Relaxed crystal structures

PbF3 (R-3), relaxed in r2SCAN+rVV10:
{"group": "R-3", "cell": {"a": 5.334, "c": 16.502}, "sites": [["Pb", "3a", 0, 0, 0], ["Pb", "3b", 0, 0, 0.5], ["F", "18f", 0.3215, 0.301, 0.0754]]}

PbF3 (R-3m), relaxed in r2SCAN+rVV10:
{"group": "R-3m", "cell": {"a": 7.339, "c": 7.436}, "sites": [["Pb", "3a", 0, 0, 0], ["Pb", "3b", 0, 0, 0.5], ["F", "18h", 0.1245, -0.1245, 0.1791]]}

PbF2 (P42/mnm), relaxed in r2SCAN+rVV10:
{"group": "P4_2/mnm", "cell": {"a": 5.532, "c": 3.944}, "sites": [["Pb", "2a", 0, 0, 0], ["F", "4f", 0.31, 0.31, 0]]}

Pb(AsF6)F (C2/m), relaxed in r2SCAN+rVV10:
{"group": "C2/m", "cell": {"a": 8.058, "b": 7.445, "c": 4.646, "beta": 112.52}, "sites": [["Pb", "2a", 0, 0, 0], ["As", "2b", 0, 0.5, 0], ["F", "2c", 0, 0, 0.5], ["F", "4i", 0.3536, 0, 0.197], ["F", "8j", 0.1288, 0.3327, 0.2447]]}

Pb3F10 (C2/m), relaxed in r2SCAN+rVV10:
{"group": "C2/m", "cell": {"a": 10.795, "b": 8.041, "c": 5.576, "beta": 90.39}, "sites": [["Pb", "2a", 0, 0, 0], ["Pb", "4f", 0.25, 0.25, 0.5], ["F", "4i", 0.3214, 0, 0.542], ["F", "8j", 0.0969, 0.1811, 0.6895], ["F", "8j", 0.1634, 0.1785, 0.1901]]}

Pb(AsF6)F2 (C2/m), relaxed in r2SCAN+rVV10:
{"group": "C2/m", "cell": {"a": 15.067, "b": 5.744, "c": 6.898, "beta": 97.66}, "sites": [["Pb", "2a", 0, 0, 0], ["Pb", "2d", 0, 0.5, 0.5], ["As", "4i", 0.2006, 0, 0.7085], ["F", "8j", 0.0314, 0.2503, 0.2077], ["F", "4i", 0.1383, 0, 0.9234], ["F", "8j", 0.1213, 0.2097, 0.6115], ["F", "8j", 0.2666, 0.2138, 0.8185], ["F", "4i", 0.2495, 0, 0.5011]]}

PbF2 (P-62m), relaxed in r2SCAN+rVV10:
{"group": "P-62m", "cell": {"a": 6.497, "c": 3.756}, "sites": [["Pb", "1b", 0, 0, 0.5], ["Pb", "2c", "1/3", "2/3", 0], ["F", "3f", 0.2574, 0, 0], ["F", "3g", 0.5863, 0, 0.5]]}
